Relaxed structures: amorphous SiO2/HfO2 with an oxide layer of 50% Ge and 50% V

Each slab has the added oxide between SiO2 below and HfO2 above. Learned potentials melted, quenched and relaxed it. DFT then relaxed only its middle, for up to 12 steps.

A slab (Ge4Hf24O114Si24V4), relaxed in r2SCAN:
170
Lattice="10.5 0 0 0 10.5 0 0 0 30" pbc="T T F"
O 4.412 6.795 5.484
O 7.144 5.593 5.585
O 6.762 8.245 5.623
O 9.366 8.758 5.632
O 7.743 0.365 5.818
O 1.712 7.989 5.814
O 1.966 5.513 6.02
Si 6.051 6.814 5.999
O 9.973 4.476 6.066
Si 2.872 6.86 6.204
Si 7.913 9.271 6.212
O 7.751 3.126 6.363
Si 8.308 4.665 6.389
O 5.55 1.588 6.493
Si 0.274 8.526 6.452
Si 7.18 1.645 6.693
Si 0.908 4.649 6.926
O 0.64 10.018 6.943
O 3.124 0.401 7.044
O 1.903 3.441 7.449
Si 4.538 0.977 7.611
O 5.881 6.712 7.611
O 10.245 7.582 7.651
O 8.402 5.485 7.786
O 3.268 7.054 7.782
Si 1.796 0.036 7.914
O 7.734 9.245 7.861
O 4.245 4.676 7.986
O 7.498 1.3 8.271
O 0.429 5.288 8.358
Si 4.544 6.226 8.369
Si 9.655 6.299 8.436
Si 3.195 3.532 8.461
O 5.365 10.351 8.462
O 4.045 2.17 8.569
O 1.057 1.199 8.809
Si 6.973 10.341 8.82
O 2.264 9.379 8.96
O 4.519 6.599 9.945
O 9.286 6.668 9.934
O 2.801 3.827 9.996
Si 0.602 1.117 10.385
O 7.25 10.278 10.408
O 9.528 0.944 10.494
Si 2.023 8.933 10.504
O 5.853 4.579 10.722
O 1.315 7.571 10.755
O 6.902 7.02 10.905
O 7.438 2.341 11.093
Si 5.56 6.147 11.065
O 1.312 10.346 11.132
Si 8.118 0.879 11.261
O 1.049 2.42 11.257
Si 2.579 2.958 11.321
Si 8.42 6.56 11.254
O 3.421 9.122 11.407
O 3.518 1.613 11.496
Ge 7.038 3.85 11.774
O 8.341 5.032 11.877
Ge 3.342 0.083 12.316
O 8.988 7.627 12.346
O 3.005 3.913 12.564
O 5.143 6.173 12.652
O 8.241 0.546 12.83
O 6.146 3.642 13.279
O 4.739 10.463 13.372
V 4.387 3.768 13.676
O 6.739 7.979 13.73
O 2.107 0.203 13.761
Si 8.359 7.778 13.812
Si 5.561 6.907 14.06
O 4.128 2.258 14.496
O 4.178 7.578 14.549
O 8.769 6.411 14.597
Si 4.835 0.822 14.74
O 8.864 9.061 14.71
Hf 8.261 0.634 14.814
O 4.099 4.799 14.83
O 6.357 0.948 15.173
O 9.459 2.167 15.268
O 6.166 6.022 15.291
V 2.057 10.482 15.426
O 2.062 6.106 15.7
Si 3.103 7.376 15.711
O 2.206 8.736 15.669
O 3.789 0.198 15.878
Ge 7.771 6.018 15.977
O 0.242 10.139 15.986
O 1.607 1.586 16.247
Ge 0.091 2.457 16.536
O 0.066 7.621 16.545
V 9.661 8.913 16.506
O 8.313 0.057 16.793
O 0.571 4.159 16.753
O 8.103 4.51 16.763
O 7.999 7.513 16.941
Si 1.713 5.25 17.005
O 3.786 7.219 17.166
O 3.056 4.402 17.61
O 9.753 2.254 18.151
O 1.526 6.151 18.405
O 9.562 9.124 18.468
Hf 8.238 0.479 18.685
O 4.282 2.2 18.725
O 7.158 2.269 18.713
Hf 8.235 4.131 18.705
O 6.875 5.774 18.742
O 9.407 5.842 18.745
O 1.744 9.425 18.699
O 4.255 9.431 18.734
O 1.859 2.226 18.814
Hf 2.979 7.793 18.841
O 7.036 9.298 18.856
Hf 8.2 7.506 18.974
V 3.103 3.562 19.081
Hf 3.1 0.516 19.157
Hf 0.341 5.851 20.137
O 4.465 7.35 20.13
O 9.73 0.558 20.172
Hf 5.789 2.249 20.208
Hf 0.344 2.271 20.151
O 9.775 3.947 20.24
O 4.457 4.15 20.151
Hf 0.345 9.277 20.168
Hf 5.636 9.296 20.231
Hf 5.697 5.769 20.297
O 1.87 4.064 20.486
O 9.714 7.582 20.478
O 4.493 0.568 20.605
O 1.746 7.535 20.602
O 1.751 0.511 20.703
O 6.994 0.562 20.651
O 6.997 4.014 20.655
O 6.957 7.508 20.705
O 0.621 2.283 22.305
O 5.867 2.284 22.329
O 0.62 5.782 22.305
O 5.866 5.783 22.328
O 0.619 9.282 22.305
O 5.866 9.283 22.329
O 3.149 2.276 22.514
O 8.394 2.285 22.512
O 3.148 5.778 22.511
O 8.393 5.783 22.513
O 3.149 9.279 22.514
O 8.391 9.284 22.515
Hf 2.034 0.528 22.793
Hf 7.279 0.534 22.81
Hf 2.034 4.027 22.79
Hf 7.279 4.033 22.811
Hf 2.034 7.529 22.79
Hf 7.279 7.532 22.81
Hf 4.614 2.277 23.912
Hf 9.871 2.283 23.892
Hf 4.613 5.777 23.91
Hf 9.871 5.781 23.892
Hf 4.614 9.277 23.912
Hf 9.87 9.282 23.892
O 0.662 0.532 24.26
O 3.466 0.527 24.333
O 5.909 0.531 24.284
O 8.723 0.535 24.327
O 0.665 4.029 24.261
O 3.466 4.028 24.328
O 5.91 4.031 24.286
O 8.725 4.034 24.328
O 0.663 7.533 24.259
O 3.466 7.527 24.328
O 5.91 7.529 24.285
O 8.724 7.532 24.327

A slab (Ge4Hf24O114Si24V4), relaxed in r2SCAN:
170
Lattice="10.5 0 0 0 10.5 0 0 0 30" pbc="T T F"
O 4.008 6.889 5.494
O 0.987 2.714 5.632
O 1.86 5.415 5.62
O 1.375 8.033 5.678
O 0.278 0.039 5.824
O 5.607 4.732 5.864
O 6.736 7.254 5.878
O 9.162 8.438 6.032
Si 2.464 6.873 6.09
O 5.872 1.86 6.215
Si 5.41 6.345 6.188
Si 0.933 4.253 6.253
Si 0.179 8.973 6.331
O 9.908 4.815 6.359
Si 1.073 1.298 6.483
O 6.916 9.828 6.477
O 2.594 0.757 6.704
Si 6.163 3.413 6.681
O 7.766 3.491 6.7
Si 7.649 8.38 6.669
Si 6.219 0.589 7.212
Si 8.824 4.387 7.499
O 2.664 7.051 7.71
O 1.383 4.031 7.783
O 5.21 6.527 7.786
O 4.829 0.07 7.908
O 0.377 8.959 7.929
O 0.527 1.597 8.013
Si 3.307 0.58 8.159
O 5.564 3.476 8.182
O 8.032 5.595 8.179
O 7.292 1.156 8.324
O 7.77 8.082 8.28
Si 3.836 6.4 8.637
O 9.531 3.603 8.739
O 3.392 2.081 8.782
Si 0.557 3.048 8.761
O 3.46 4.846 8.76
Si 4.21 3.451 9.046
O 2.446 10.055 9.122
Si 7.887 6.769 9.246
Si 1.038 9.396 9.278
O 9.037 10.006 9.633
Si 7.924 0.728 9.803
O 3.963 7.206 9.999
O 6.539 6.561 10.061
O 9.21 7.276 10.051
O 0.804 2.889 10.333
O 8.793 1.898 10.472
O 4.685 3.53 10.609
Si 9.342 8.754 10.663
O 0.517 8.919 10.675
O 6.815 0.175 10.856
O 8.406 5.088 10.94
Si 5.285 7.022 10.956
Si 10.102 2.323 11.351
O 5.66 8.461 11.485
O 8.369 8.886 11.92
O 0.287 1.031 12.01
O 4.943 5.85 11.974
Si 6.817 9.462 11.981
Si 5.077 4.228 12.055
V 8.289 4.583 12.44
O 9.615 3.378 12.469
O 6.629 3.933 12.494
O 4.043 3.786 13.192
O 5.066 1.478 13.416
O 2.444 1.747 13.351
Si 1.071 0.916 13.46
O 8.578 5.947 13.487
O 6.41 9.636 13.502
O 1.342 9.854 13.661
O 7.932 1.252 13.796
Si 3.805 2.368 13.944
O 0.376 7.499 14.14
Ge 6.358 0.684 14.28
O 0.156 1.586 14.575
Ge 9.471 6.746 14.836
Si 1.122 8.781 14.871
Ge 9.031 1.716 15.134
O 2.083 4.754 15.424
O 2.614 8.36 15.377
O 8.402 3.26 15.451
O 8.544 8.082 15.5
O 3.805 2.421 15.564
O 5.87 0.569 15.947
O 9.736 5.494 15.994
O 0.281 9.373 16.101
O 8.711 0.437 16.292
Ge 5.068 1.968 16.686
V 1.103 4.759 16.672
O 0.484 3.158 16.782
O 6.902 6.096 16.79
V 8.904 9.253 16.782
O 6.2 3.222 17.05
Hf 8.053 4.542 16.966
V 2.605 7.609 16.999
O 1.208 6.711 17.053
O 3.968 6.71 17.247
O 7.413 9.174 17.575
O 4.667 1.373 18.326
O 1.924 4.56 18.306
O 2.431 8.821 18.268
O 9.778 8.806 18.346
O 9.55 4.395 18.441
Hf 5.813 6.4 18.477
O 1.978 1.283 18.608
O 9.989 1.22 18.741
O 7.163 1.373 18.807
O 4.672 4.686 18.826
O 5.118 8.354 18.82
Hf 0.723 2.949 18.878
O 7.145 4.732 18.867
Hf 0.873 10.132 18.986
Hf 6.117 10.103 18.989
Hf 6.06 3.078 19.238
O 7.482 6.952 19.685
Hf 3.188 4.968 20.135
O 2.28 6.72 20.084
Hf 3.312 1.335 20.205
Hf 8.638 1.289 20.216
Hf 8.702 4.839 20.208
Hf 8.871 8.21 20.189
Hf 3.504 8.252 20.177
O 7.583 9.879 20.286
O 2.229 3.1 20.363
O 2.269 10.021 20.462
O 7.551 3.061 20.611
O 10.042 3.101 20.615
O 4.753 6.532 20.631
O 10.119 10.01 20.649
O 4.819 10.253 20.567
O 4.753 2.822 20.696
O 9.895 6.506 20.671
O 3.617 1.288 22.312
O 8.867 1.291 22.301
O 3.617 4.787 22.312
O 8.871 4.793 22.298
O 3.613 8.295 22.312
O 8.867 8.302 22.298
O 0.899 1.292 22.503
O 6.145 1.289 22.506
O 0.899 4.789 22.5
O 6.145 4.792 22.498
O 0.896 8.294 22.505
O 6.143 8.292 22.499
Hf 5.032 3.04 22.792
Hf 10.284 3.04 22.783
Hf 5.031 6.541 22.793
Hf 10.286 6.541 22.781
Hf 5.029 10.041 22.795
Hf 10.283 10.044 22.785
Hf 2.369 1.289 23.898
Hf 7.622 1.29 23.888
Hf 2.368 4.787 23.896
Hf 7.621 4.792 23.883
Hf 2.367 8.291 23.899
Hf 7.62 8.292 23.884
O 1.221 3.041 24.319
O 3.665 3.037 24.268
O 6.476 3.045 24.314
O 8.916 3.043 24.254
O 1.223 6.538 24.314
O 3.666 6.54 24.268
O 6.477 6.543 24.312
O 8.918 6.544 24.251
O 1.221 10.042 24.319
O 3.664 10.04 24.273
O 6.475 10.039 24.317
O 8.916 10.044 24.261

A slab (Ge4Hf24O114Si24V4), relaxed in r2SCAN:
170
Lattice="10.5 0 0 0 10.5 0 0 0 30" pbc="T T F"
O 7.545 0.778 5.414
O 10.329 0.141 5.53
O 1.851 8.677 5.641
O 4.796 1.503 5.758
O 2.276 0.732 5.907
O 6.737 3.185 5.926
O 2.401 5.958 5.859
Si 8.825 0.057 6.142
O 4.416 7.71 6.143
O 8.548 8.969 6.137
Si 6.364 1.635 6.171
Si 1.202 10.078 6.235
O 6.147 5.694 6.337
Si 2.773 7.508 6.295
O 2.776 3.269 6.418
Si 3.366 1.736 6.524
Si 2.027 4.667 6.827
O 0.393 4.509 6.874
Si 6.69 4.343 7.038
O 9.346 6.672 7.078
Si 5.548 6.995 7.099
Si 8.456 7.984 7.403
O 8.212 4.478 7.581
O 6.854 7.806 7.611
O 8.913 0.657 7.674
Si 9.656 5.201 7.689
O 6.475 1.238 7.753
O 0.888 9.844 7.825
O 2.497 7.604 7.894
O 3.584 1.217 8.04
O 5.593 3.934 8.18
O 2.55 5.073 8.315
O 4.798 6.534 8.459
O 1.326 2.321 8.637
Si 7.773 1.135 8.736
O 9.142 8.653 8.707
Si 3.217 6.475 8.805
Si 0.05 9.358 9.128
O 10.115 5.268 9.237
Si 2.828 1.938 9.252
O 8.316 2.446 9.468
O 7.35 0.021 9.833
O 3.738 3.097 9.847
Si 5.154 3.844 9.768
O 10.193 0.338 9.865
Si 0.64 1.624 9.97
O 3.038 6.859 10.339
O 0.845 8.684 10.351
O 2.142 1.123 10.502
O 4.976 5.189 10.636
O 6.197 3.056 10.685
Si 10.074 4.433 10.688
O 0.094 2.888 10.791
Si 7.752 2.818 10.963
O 8.556 4.199 11.301
Si 6.911 0.132 11.388
O 5.303 0.384 11.394
Si 4.125 6.301 11.417
O 0.511 5.212 11.737
O 7.748 1.479 11.915
O 5.155 7.426 11.893
Si 1.375 8.963 11.877
O 2.912 9.442 11.907
O 7.161 9.223 12.188
O 3.106 5.7 12.538
O 1.231 7.545 12.593
Ge 4.146 10.436 12.629
Si 1.499 6 12.727
O 0.472 9.869 12.886
Si 6.042 8.28 12.96
O 3.665 1.396 13.382
O 5.036 9.332 13.688
O 6.67 7.137 13.927
O 1.26 5.697 14.313
Si 0.411 10.104 14.502
O 3.611 4.178 14.622
Hf 2.694 2.259 14.829
O 0.85 3.325 14.769
O 9.304 10.287 14.825
O 1.367 0.808 14.866
O 8.88 5.289 14.853
V 2.791 5.531 15.204
O 3.359 7.21 15.241
V 7.633 6.488 15.283
O 8.817 2.555 15.355
V 9.918 3.91 15.462
O 0.921 8.863 15.574
O 8.381 7.877 15.792
Ge 8.756 0.956 16.064
Ge 2.629 8.452 16.328
O 3.643 9.821 16.39
O 3.658 1.91 16.486
O 6.759 5.934 16.579
O 2.6 5.172 16.799
O 7.24 0.804 16.866
O 10.248 4.126 17.049
O 10.062 0.475 17.124
Hf 9.785 8.538 17.142
O 0.099 6.79 17.18
V 3.649 0.694 17.746
O 2.54 7.689 17.902
O 2.111 0.474 18.181
O 8.421 7.042 18.509
Hf 10.007 5.646 18.644
Hf 3.32 5.939 18.645
O 5.034 7.182 18.551
O 0.599 9.098 18.563
O 8.447 9.504 18.592
O 5.1 10.063 18.619
O 8.257 4.502 18.702
O 4.932 4.636 18.674
Hf 6.969 0.41 18.848
Hf 6.64 5.928 18.851
O 4.078 1.863 19.039
Hf 0.106 0.571 19.079
O 1.446 5.026 19.098
O 8.851 1.548 19.336
O 1.095 2.137 19.774
O 6.542 2.056 19.986
Hf 4.898 3.246 20.132
Hf 4.899 8.562 20.079
Hf 8.244 3.22 20.21
O 10.287 7.096 20.237
Hf 1.528 8.295 20.196
Hf 8.499 8.272 20.212
O 3.13 7.041 20.334
Ge 1.369 3.71 20.359
O 6.714 7.244 20.396
O 10.119 4.274 20.639
O 6.607 4.531 20.647
O 3.114 9.593 20.63
O 6.732 9.745 20.611
O 3.098 4.18 20.689
O 10.195 9.816 20.709
O 1.394 3.308 22.308
O 4.895 3.308 22.306
O 8.397 3.31 22.304
O 1.387 8.559 22.301
O 4.896 8.558 22.301
O 8.406 8.56 22.301
O 1.394 0.587 22.495
O 4.895 0.583 22.497
O 8.397 0.586 22.492
O 1.392 5.834 22.497
O 4.893 5.833 22.498
O 8.394 5.836 22.493
Hf 3.141 4.719 22.791
Hf 6.645 4.72 22.788
Hf 10.143 4.717 22.788
Hf 3.142 9.972 22.784
Hf 6.648 9.971 22.782
Hf 10.145 9.967 22.786
Hf 1.394 2.053 23.89
Hf 4.895 2.055 23.887
Hf 8.397 2.053 23.886
Hf 1.391 7.306 23.885
Hf 4.894 7.306 23.884
Hf 8.396 7.306 23.884
O 3.144 0.907 24.312
O 6.646 0.906 24.311
O 10.145 0.902 24.313
O 3.145 3.348 24.264
O 6.646 3.348 24.259
O 10.14 3.345 24.262
O 3.143 6.159 24.313
O 6.645 6.158 24.311
O 10.142 6.154 24.313
O 3.141 8.599 24.252
O 6.647 8.598 24.253
O 10.145 8.597 24.264

A slab (Ge4Hf24O114Si24V4), relaxed in r2SCAN:
170
Lattice="10.5 0 0 0 10.5 0 0 0 30" pbc="T T F"
O 3.939 5.173 5.478
O 6.318 6.711 5.455
O 8.316 8.392 5.634
O 1.421 1.264 5.709
O 9.181 1.003 5.775
O 1.202 4.577 5.774
O 3.978 0.631 5.91
O 5.67 9.144 5.942
O 0.269 9.429 5.91
O 8.992 4.563 5.972
O 10.44 6.802 5.981
O 6.534 1.057 6.134
Si 5.37 5.598 6.147
Si 6.825 8.054 6.217
Si 0.126 0.5 6.293
O 6.305 4.277 6.303
Si 9.786 8.22 6.34
Si 2.709 4.539 6.366
Si 10.389 5.257 6.454
Si 5.329 0.082 6.584
Si 2.78 1.459 6.578
O 3.137 3.019 6.663
Si 7.97 1.132 6.857
Si 7.769 4.099 6.962
O 8.038 2.604 7.492
O 4.993 6.322 7.548
O 2.613 5.385 7.75
O 7.034 8.044 7.845
O 0.086 0.824 7.905
O 9.595 8.329 7.956
O 8.042 10.459 7.969
O 2.591 0.856 8.079
O 10.423 5.112 8.089
O 5.168 0.045 8.207
O 7.86 4.992 8.311
Si 8.206 8.943 8.534
Si 3.793 6.082 8.591
Si 1.27 0.757 9.006
Si 9.235 4.966 9.181
O 3.308 7.443 9.312
O 4.396 5.068 9.69
Si 5.106 0.276 9.801
O 1.149 9.865 9.812
O 1.305 1.94 10.11
O 9.407 3.623 10.084
O 8.157 8.884 10.126
O 6.614 0.604 10.315
O 4.302 1.622 10.305
O 9.108 6.176 10.253
O 4.524 9.426 10.54
Si 3.665 8.051 10.786
Si 5.076 5.38 11.121
O 6.67 5.593 11.103
Si 1.102 9.49 11.398
Si 8.158 5.99 11.572
O 4.433 6.831 11.585
O 2.311 8.427 11.611
Si 1.446 1.904 11.734
Si 9.272 3.318 11.681
Si 8.546 8.871 11.699
Si 7.049 0.986 11.83
Si 4.432 2.395 11.761
O 10.155 8.937 11.826
O 8.174 2.148 11.89
O 4.832 3.97 11.895
O 1.317 0.367 12.225
O 2.889 2.389 12.307
O 0.218 2.832 12.281
O 8.108 7.425 12.327
O 8.792 4.717 12.391
O 7.737 10.109 12.412
O 5.649 1.547 12.517
O 1.774 4.686 14.585
O 9.071 8.679 14.835
O 1.357 9.65 15.09
O 0.043 2.078 15.397
O 4.191 8.422 15.408
O 2.676 1.975 15.455
Ge 1.417 3.18 15.464
O 6.955 6.573 15.648
V 7.804 8.088 15.743
Ge 2.274 0.323 15.992
O 6.61 9.353 16.041
V 1.572 5.712 16.099
O 0.549 7.042 16.171
O 5.587 4.488 16.354
Hf 0.009 9.082 16.538
V 4.983 8.997 16.655
Ge 9.564 1.871 16.841
O 3.83 10.492 16.807
O 1.065 4.212 16.92
O 2.919 6.235 16.887
O 9.082 0.171 16.974
O 8.591 3.28 16.968
V 6.11 5.739 17.133
O 8.753 7.755 17.102
O 1.277 0.057 17.432
O 5.164 7.384 17.535
O 7.494 5.478 18.35
O 10.053 1.956 18.628
O 5.15 9.587 18.615
O 5.013 5.326 18.691
O 10.296 8.748 18.703
O 7.534 1.805 18.912
O 2.255 2.033 18.871
Hf 3.476 6.777 18.93
O 2.676 8.688 18.891
Hf 3.406 0.174 18.995
O 4.623 2.09 18.962
Hf 8.65 3.682 18.965
O 9.962 5.371 18.958
O 7.669 8.897 18.999
O 2.581 4.893 19.098
Hf 8.796 7.146 19.149
Hf 8.608 0.129 19.188
Ge 3.323 3.316 19.579
Hf 0.789 1.789 20.33
Hf 6.076 1.876 20.335
Hf 1.04 8.726 20.3
Hf 6.072 8.939 20.296
O 7.172 3.733 20.41
Hf 0.888 5.162 20.391
Hf 6.082 5.416 20.369
O 1.948 6.898 20.396
O 1.923 0.067 20.467
O 7.251 7.035 20.506
O 4.67 7.149 20.632
O 7.159 0.13 20.691
O 9.897 0.158 20.727
O 9.904 3.499 20.721
O 4.606 0.134 20.782
O 4.616 3.718 20.821
O 9.963 7.221 20.807
O 1.959 3.421 20.89
O 0.538 1.856 22.442
O 5.788 1.857 22.444
O 0.538 5.365 22.439
O 5.788 5.362 22.443
O 0.54 8.863 22.441
O 5.789 8.862 22.443
O 3.261 1.866 22.637
O 8.51 1.867 22.637
O 3.261 5.365 22.638
O 8.51 5.366 22.636
O 3.261 8.865 22.636
O 8.512 8.864 22.637
Hf 4.377 0.115 22.926
Hf 9.627 0.115 22.924
Hf 4.375 3.616 22.93
Hf 9.624 3.617 22.926
Hf 4.376 7.117 22.927
Hf 9.627 7.115 22.924
Hf 1.79 1.862 24.026
Hf 7.041 1.863 24.028
Hf 1.79 5.364 24.026
Hf 7.041 5.364 24.028
Hf 1.79 8.864 24.026
Hf 7.042 8.864 24.027
O 0.497 0.115 24.398
O 5.748 0.116 24.399
O 8.189 0.114 24.45
O 0.498 3.616 24.395
O 5.748 3.614 24.401
O 0.497 7.117 24.398
O 5.748 7.118 24.399
O 2.938 0.115 24.45
O 2.938 3.614 24.453
O 8.189 3.616 24.453
O 2.938 7.114 24.451
O 8.19 7.113 24.452

A slab (Ge4Hf24O114Si24V4), relaxed in r2SCAN:
170
Lattice="10.5 0 0 0 10.5 0 0 0 30" pbc="T T F"
O 1.486 5.811 5.374
O 2.027 2.975 5.63
O 1.448 0.438 5.668
O 0.643 8.482 5.731
O 9.312 0.175 6.049
O 3.98 1.221 6.045
O 10.128 4.132 6.127
Si 1.259 4.335 6.088
O 6.756 0.891 6.211
Si 1.515 7.2 6.283
O 5.111 9.277 6.292
Si 0.287 9.986 6.29
Si 2.407 1.551 6.364
O 3.102 7.544 6.497
Si 5.26 0.381 6.616
Si 8.188 0.898 7.023
Si 4.492 8.036 7.175
O 8.543 2.497 7.35
O 7.865 5.227 7.304
Si 9.067 4.085 7.383
O 5.612 6.841 7.371
O 1.867 4.511 7.591
O 0.76 6.857 7.689
O 0.387 9.993 7.913
O 2.063 1.444 7.994
O 5.217 0.581 8.217
Si 6.961 6.324 8.169
O 8.077 10.421 8.368
Si 0.943 5.465 8.511
O 10.018 4.666 8.633
O 7.754 7.709 8.602
O 4.125 8.691 8.632
Si 0.948 0.635 8.915
Si 7.73 9.143 9.333
Si 4.861 9.972 9.325
O 6.502 5.357 9.396
O 10.391 1.78 9.504
O 1.861 5.723 9.835
O 6.253 9.378 9.886
O 1.535 10.355 10.161
O 8.286 3.466 10.35
Si 7.393 4.826 10.648
O 8.63 8.786 10.628
O 4.291 0.163 10.693
Si 9.446 2.355 10.714
O 0.065 7.045 10.84
O 8.325 6.062 10.972
Si 1.594 6.683 11.117
O 2.33 8.137 11.247
O 8.695 1.031 11.288
Si 9.095 7.391 11.339
O 5.346 2.488 11.389
Si 1.564 9.544 11.541
Si 5.054 0.984 11.884
O 6.427 4.711 11.921
O 10.319 2.965 11.995
O 0.115 9.305 12.206
O 6.455 0.348 12.383
Si 5.34 3.684 12.491
O 1.864 5.91 12.501
O 2.151 0.024 12.644
O 3.837 4.22 12.615
Si 7.971 0.718 12.7
O 8.998 7.541 12.957
O 4.228 1.185 13.266
Si 3.005 5.297 13.489
Si 9.686 8.912 13.463
O 8.341 2.069 13.615
O 8.556 10.042 13.611
V 9.991 2.673 13.733
O 4.042 9.155 13.697
Si 3.229 0.051 13.819
O 4.164 6.404 13.845
O 5.871 3.204 13.95
O 0.466 1.445 14.336
O 10.099 3.92 14.838
O 2.259 4.633 14.75
Ge 3.999 7.831 14.81
O 10.473 8.813 14.844
O 2.62 0.32 15.283
O 2.443 7.616 15.499
V 6.257 2.944 15.633
O 5.107 8.508 15.997
Ge 1.076 0.802 16.059
O 6.949 1.369 16.114
O 7.282 4.046 16.084
Ge 0.892 8.039 16.107
Hf 1.015 4.586 16.307
O 5.04 5.867 16.318
O 9.752 0.808 16.403
O 4.712 3.211 16.492
O 0.242 6.455 16.462
O 1.472 2.342 16.872
V 8.205 0.493 17.003
O 7.843 9.396 17.01
O 1.164 9.564 17.044
O 2.656 5.474 17.242
V 4.372 4.777 17.261
Ge 4.882 8.764 17.673
O 5.54 10.262 18.301
O 0.666 4.238 18.472
O 5.528 4.794 18.602
O 3.492 8.209 18.603
O 5.963 7.672 18.666
O 8.265 0.666 18.772
O 8.36 4.47 18.838
O 0.562 0.711 18.927
O 3.086 0.702 18.92
O 0.97 7.623 18.989
Hf 1.828 2.382 19.079
O 3.202 4.003 19.056
O 8.469 7.663 19.065
Hf 1.85 5.797 19.203
Hf 7.264 9.344 19.243
Hf 1.772 9.551 19.213
Hf 7.214 5.964 19.272
O 5.626 2.309 20.211
Hf 9.589 4.123 20.35
Hf 4.518 0.676 20.364
Hf 9.687 0.821 20.445
Hf 4.664 3.992 20.442
O 0.45 2.569 20.524
Hf 9.931 7.619 20.47
Hf 4.577 7.682 20.505
O 0.389 5.772 20.602
O 5.736 5.962 20.728
O 3.139 6.114 20.742
O 0.373 9.443 20.669
O 5.739 9.396 20.663
O 3.16 2.355 20.904
O 8.481 2.433 20.924
O 8.402 5.937 20.94
O 3.13 9.368 20.867
O 8.405 9.562 20.877
O 4.308 0.686 22.545
O 9.555 0.695 22.533
O 4.312 4.188 22.542
O 9.557 4.193 22.536
O 4.312 7.68 22.548
O 9.559 7.689 22.537
O 1.781 0.681 22.729
O 7.027 0.696 22.736
O 1.782 4.18 22.73
O 7.03 4.198 22.741
O 1.786 7.679 22.735
O 7.03 7.692 22.74
Hf 2.898 2.432 23.022
Hf 8.143 2.445 23.021
Hf 2.9 5.929 23.026
Hf 8.145 5.944 23.025
Hf 2.898 9.432 23.027
Hf 8.143 9.445 23.02
Hf 0.308 0.683 24.117
Hf 5.559 0.691 24.13
Hf 0.309 4.181 24.12
Hf 5.559 4.191 24.132
Hf 0.31 7.681 24.121
Hf 5.561 7.688 24.134
O 1.457 2.429 24.543
O 4.265 2.44 24.499
O 9.515 2.441 24.493
O 1.454 5.928 24.544
O 4.262 5.932 24.507
O 9.513 5.939 24.498
O 1.453 9.431 24.544
O 4.262 9.438 24.506
O 6.705 9.442 24.549
O 9.512 9.444 24.491
O 6.708 2.442 24.552
O 6.707 5.944 24.558
